Relaxed point defects in Li3Ga3N4 (R3m)

Each is one defect in a periodic cell, named by the atoms that it adds and removes. Nearby atoms may have rearranged, and its site needn't be the most stable one. Unless it was free, the lattice is the bulk crystal's, which may come from another functional.

Ga in place of one N atom (Ga28Li27N35, charge -2), loosely relaxed in r2SCAN:
90
Lattice="-9.7733 0 0 -4.8866 8.4639 0 -1.6289 -0.9404 -10.8491" pbc="T T T"
Ga -11.404 0.928 -10.253
Ga -8.148 0.936 -10.252
Ga -13.017 3.767 -10.278
Ga -9.788 3.753 -10.308
Ga -14.67 6.585 -10.253
Ga -11.415 6.569 -10.306
Ga -8.131 6.589 -10.272
Ga -4.891 0.927 -10.243
Ga -6.526 3.759 -10.244
Li -9.775 1.862 -8.735
Li -6.512 1.877 -8.696
Li -3.268 1.879 -8.722
Li -11.403 4.697 -8.688
Li -8.151 4.698 -8.696
Li -4.888 4.686 -8.724
Li -13.046 7.526 -8.735
Li -9.778 7.513 -8.691
Li -6.503 7.528 -8.701
N -9.778 3.722 -8.408
N -11.438 6.595 -8.406
N -8.108 6.602 -8.38
N -11.402 0.937 -8.318
N -8.145 0.938 -8.318
N -4.89 0.941 -8.312
N -13.034 3.757 -8.336
N -6.512 3.754 -8.314
N -14.663 6.581 -8.318
Li -9.774 5.64 -7.845
Li -9.768 0.002 -7.652
Li -6.514 0.004 -7.71
Li -3.264 0.014 -7.699
Li -11.418 2.812 -7.731
Li -8.137 2.818 -7.714
Li -4.883 2.819 -7.662
Li -13.048 5.631 -7.729
Li -6.501 5.626 -7.706
Li -9.79 3.57 -6.446
Li -13.006 3.771 -6.36
Li -11.582 6.657 -6.438
Li -7.976 6.665 -6.422
Li -4.894 0.9 -6.345
Li -11.422 0.955 -6.341
Li -8.127 0.951 -6.34
Li -6.545 3.765 -6.349
Li -14.658 6.552 -6.34
Ga -9.777 5.639 -5.577
N -9.766 0.011 -5.293
N -6.563 0.078 -5.293
N -3.2 0.083 -5.296
N -11.441 2.737 -5.291
N -8.1 2.745 -5.291
N -4.882 2.826 -5.281
N -13.128 5.659 -5.295
N -6.413 5.658 -5.296
Ga -9.77 1.896 -4.555
Ga -6.525 1.874 -4.552
Ga -13.023 7.525 -4.555
Ga -6.512 7.529 -4.556
Ga -3.247 1.875 -4.55
Ga -11.479 4.66 -4.546
Ga -8.07 4.668 -4.549
Ga -4.885 4.714 -4.549
Ga -9.769 7.601 -4.546
N -9.771 1.89 -2.61
N -6.507 1.887 -2.605
N -3.259 1.891 -2.6
N -11.466 4.667 -2.562
N -8.08 4.673 -2.567
N -4.879 4.701 -2.6
N -13.029 7.525 -2.611
N -6.51 7.528 -2.61
N -9.77 7.6 -2.564
Ga -9.776 5.645 -2.119
Ga -9.766 0.008 -2.005
Ga -6.517 0.015 -1.984
Ga -3.252 0.017 -1.983
Ga -11.408 2.819 -1.973
Ga -8.132 2.819 -1.986
Ga -4.885 2.825 -1.986
Ga -13.038 5.643 -1.973
Ga -6.5 5.641 -1.983
N -9.763 0.005 -0.073
N -6.543 0.008 -0.055
N -3.249 0.004 -0.052
N -8.149 2.791 -0.057
N -9.782 5.635 -0.125
N -6.505 5.646 -0.052
N -4.888 2.818 -0.042
N -1.632 2.806 -0.032
N -3.27 5.646 -0.032

Ga in place of one N atom (Ga28Li27N35, charge +3, atomic moments summing to 0.7 μB), loosely relaxed in r2SCAN:
90
Lattice="-9.7733 0 0 -4.8866 8.4639 0 -1.6289 -0.9404 -10.8491" pbc="T T T"
Ga -8.146 6.561 -10.46
Ga -11.394 0.895 -10.365
Ga -4.899 0.894 -10.374
Ga -8.146 0.895 -10.27
Ga -13.035 3.731 -10.293
Ga -9.772 3.73 -10.285
Ga -6.521 3.729 -10.282
Ga -14.613 6.507 -10.335
Ga -11.453 6.508 -10.33
Li -3.261 1.848 -8.961
Li -9.895 7.436 -8.936
Li -6.398 7.434 -8.935
Li -11.398 4.658 -8.764
Li -8.143 4.721 -8.79
Li -4.896 4.659 -8.763
Li -13.033 7.493 -8.757
Li -9.782 1.827 -8.732
Li -6.505 1.826 -8.732
N -14.662 6.53 -8.366
N -11.403 6.529 -8.365
N -11.507 0.85 -8.291
N -4.783 0.845 -8.296
N -8.144 0.9 -8.331
N -13.032 3.648 -8.302
N -9.745 3.772 -8.336
N -6.544 3.769 -8.335
Li -8.143 2.801 -7.758
Li -13.032 5.607 -7.81
Ga -3.26 -0.343 -7.744
Li -9.759 -0.076 -7.715
Li -6.527 -0.078 -7.712
Li -4.977 2.846 -7.73
Li -11.313 2.855 -7.718
Li -9.883 5.594 -7.563
Li -6.409 5.589 -7.564
Li -3.251 1.959 -6.968
Li -8.142 0.915 -6.373
Li -9.712 3.695 -6.353
Li -6.573 3.69 -6.351
Li -13.048 3.979 -6.357
Li -14.582 6.567 -6.364
Li -11.487 6.565 -6.368
Li -11.233 0.824 -6.287
Li -5.058 0.837 -6.288
Li -8.142 6.443 -6.069
N -11.418 2.766 -5.359
N -4.864 2.766 -5.363
N -9.754 -0.044 -5.292
N -6.529 -0.041 -5.299
N -3.255 0.004 -5.287
N -8.139 2.775 -5.294
N -13.029 5.624 -5.291
N -9.766 5.59 -5.307
N -6.518 5.593 -5.299
Ga -11.395 4.657 -4.568
Ga -4.892 4.658 -4.563
Ga -9.759 1.842 -4.547
Ga -6.524 1.841 -4.539
Ga -3.259 1.874 -4.512
Ga -8.146 4.612 -4.514
Ga -13.026 7.487 -4.541
Ga -9.813 7.47 -4.546
Ga -6.479 7.474 -4.541
N -9.772 1.854 -2.622
N -6.505 1.855 -2.615
N -3.257 1.854 -2.607
N -11.394 4.659 -2.638
N -8.142 4.653 -2.605
N -4.887 4.656 -2.635
N -13.019 7.477 -2.622
N -9.78 7.481 -2.629
N -6.507 7.491 -2.62
Ga -3.27 -0.042 -2.051
Ga -9.747 -0.033 -2.045
Ga -6.515 -0.028 -2.018
Ga -11.396 2.795 -2.021
Ga -8.137 2.78 -1.992
Ga -4.888 2.794 -1.993
Ga -13.028 5.591 -2.027
Ga -9.771 5.597 -2.017
Ga -6.512 5.597 -2.034
N -1.629 2.772 -0.07
N -9.786 5.582 -0.072
N -6.515 5.597 -0.088
N -3.252 5.58 -0.077
N -14.624 8.432 -0.099
N -11.403 8.43 -0.082
N -8.184 8.429 -0.103
N -8.151 2.779 -0.037
N -4.885 2.783 -0.038

Ga in place of one N atom (Ga28Li27N35, charge -1, atomic moments summing to 0.6 μB), loosely relaxed in r2SCAN:
90
Lattice="-9.7733 0 0 -4.8866 8.4639 0 -1.6289 -0.9404 -10.8491" pbc="T T T"
Ga -11.403 0.932 -10.253
Ga -8.148 0.935 -10.253
Ga -4.891 0.931 -10.256
Ga -13.022 3.765 -10.28
Ga -9.786 3.757 -10.286
Ga -6.523 3.758 -10.257
Ga -14.666 6.583 -10.253
Ga -11.41 6.57 -10.285
Ga -8.138 6.585 -10.261
Li -9.776 1.865 -8.724
Li -6.516 1.876 -8.714
Li -3.266 1.878 -8.732
Li -11.414 4.692 -8.685
Li -8.141 4.691 -8.694
Li -4.889 4.691 -8.733
Li -13.043 7.524 -8.723
Li -9.778 7.527 -8.692
Li -6.508 7.525 -8.7
N -9.779 3.737 -8.366
N -11.425 6.588 -8.366
N -11.404 0.937 -8.32
N -8.145 0.938 -8.32
N -4.889 0.944 -8.325
N -13.036 3.756 -8.342
N -6.511 3.754 -8.326
N -14.662 6.58 -8.321
N -8.124 6.593 -8.348
Li -9.774 5.642 -7.846
Li -9.77 0 -7.663
Li -6.514 0.014 -7.71
Li -3.264 0.022 -7.703
Li -11.425 2.808 -7.726
Li -8.13 2.813 -7.713
Li -4.885 2.82 -7.708
Li -13.053 5.627 -7.725
Li -6.497 5.623 -7.707
Li -4.895 0.953 -6.377
Li -9.788 3.54 -6.409
Li -13.051 3.745 -6.387
Li -6.504 3.74 -6.378
Li -11.603 6.673 -6.405
Li -7.953 6.684 -6.393
Li -8.129 0.949 -6.348
Li -11.421 0.952 -6.348
Li -14.659 6.554 -6.347
Ga -9.774 5.641 -5.466
N -9.767 0.008 -5.291
N -6.565 0.085 -5.301
N -3.199 0.088 -5.302
N -11.444 2.731 -5.298
N -8.097 2.738 -5.298
N -4.883 2.825 -5.284
N -13.133 5.657 -5.3
N -6.409 5.654 -5.303
Ga -11.55 4.617 -4.578
Ga -7.998 4.624 -4.576
Ga -9.769 7.688 -4.577
Ga -9.77 1.879 -4.542
Ga -6.524 1.875 -4.547
Ga -3.25 1.876 -4.545
Ga -4.886 4.71 -4.546
Ga -13.034 7.531 -4.544
Ga -6.503 7.532 -4.545
N -9.77 1.887 -2.606
N -6.507 1.887 -2.603
N -3.259 1.888 -2.601
N -11.447 4.678 -2.602
N -8.091 4.678 -2.602
N -4.882 4.702 -2.601
N -13.027 7.527 -2.607
N -6.509 7.528 -2.608
N -9.769 7.584 -2.604
Ga -9.769 5.646 -2.088
Ga -9.766 0.006 -1.991
Ga -6.513 0.012 -1.984
Ga -3.252 0.012 -1.983
Ga -11.405 2.821 -1.98
Ga -8.133 2.821 -1.983
Ga -4.884 2.825 -1.984
Ga -13.033 5.643 -1.98
Ga -6.504 5.643 -1.983
N -9.769 0 -0.058
N -6.53 0.002 -0.052
N -8.148 2.805 -0.051
N -9.778 5.638 -0.112
N -3.254 -0.002 -0.05
N -11.404 2.811 -0.043
N -4.89 2.817 -0.045
N -13.039 5.644 -0.043
N -6.513 5.644 -0.049

Ga in place of one Li atom (Ga28Li26N36, charge +2), loosely relaxed in r2SCAN:
90
Lattice="-9.7733 0 0 -4.8866 8.4639 0 -1.6289 -0.9404 -10.8491" pbc="T T T"
Ga -8.14 0.939 -10.252
Ga -4.89 0.976 -10.288
Ga -13.065 3.738 -10.285
Ga -6.484 3.737 -10.288
Ga -9.777 3.759 -10.33
Ga -11.403 6.579 -10.329
Ga -8.153 6.575 -10.331
Ga -11.41 0.94 -10.249
Ga -14.662 6.571 -10.25
Li -11.483 4.649 -8.824
Li -8.066 4.646 -8.824
Li -9.776 7.615 -8.826
Li -9.777 1.891 -8.696
Li -6.518 1.876 -8.722
Li -3.26 1.876 -8.72
Li -4.888 4.696 -8.719
Li -13.021 7.507 -8.696
Li -6.535 7.508 -8.7
N -11.406 0.94 -8.312
N -8.142 0.938 -8.314
N -4.887 0.947 -8.341
N -13.038 3.755 -8.34
N -9.774 3.823 -8.293
N -6.509 3.755 -8.341
N -11.346 6.548 -8.293
N -8.204 6.547 -8.294
N -14.66 6.576 -8.313
Li -9.774 -0.003 -7.707
Li -6.498 0.031 -7.68
Li -3.277 0.031 -7.674
Li -11.439 2.817 -7.672
Li -8.107 2.816 -7.674
Li -4.887 2.819 -7.733
Li -13.048 5.609 -7.674
Li -6.498 5.608 -7.68
Ga -9.773 5.641 -7.631
Li -11.389 0.927 -6.354
Li -8.157 0.927 -6.356
Li -4.893 0.981 -6.374
Li -13.072 3.736 -6.375
Li -6.481 3.734 -6.374
Li -14.663 6.595 -6.355
Li -9.771 3.572 -6.289
Li -11.562 6.677 -6.291
Li -7.991 6.669 -6.29
N -9.769 5.646 -5.449
N -9.771 0.001 -5.279
N -6.523 0.004 -5.302
N -3.246 0.001 -5.298
N -11.396 2.813 -5.304
N -8.145 2.813 -5.303
N -4.886 2.821 -5.297
N -13.035 5.653 -5.302
N -6.508 5.652 -5.296
Ga -3.258 1.879 -4.554
Ga -11.427 4.686 -4.582
Ga -8.117 4.684 -4.578
Ga -4.886 4.7 -4.554
Ga -9.774 7.552 -4.579
Ga -9.771 1.854 -4.519
Ga -6.516 1.878 -4.547
Ga -13.051 7.533 -4.518
Ga -6.494 7.533 -4.519
N -9.762 1.878 -2.598
N -6.515 1.88 -2.615
N -3.255 1.885 -2.623
N -11.39 4.709 -2.648
N -8.147 4.706 -2.639
N -4.881 4.705 -2.623
N -13.03 7.534 -2.598
N -9.77 7.521 -2.639
N -6.508 7.527 -2.595
Ga -9.767 0.004 -1.97
Ga -6.512 0.004 -1.99
Ga -3.255 0.009 -2.009
Ga -11.394 2.824 -2.008
Ga -8.137 2.823 -1.99
Ga -4.886 2.823 -2.005
Ga -13.024 5.647 -2.007
Ga -9.773 5.643 -2.017
Ga -6.507 5.638 -2.009
N -3.263 -0.001 -0.051
N -11.401 2.818 -0.071
N -4.892 2.815 -0.068
N -13.03 5.641 -0.071
N -9.777 5.639 -0.057
N -6.518 5.634 -0.051
N -8.146 2.829 -0.034
N -11.394 8.454 -0.034
N -4.9 8.454 -0.022
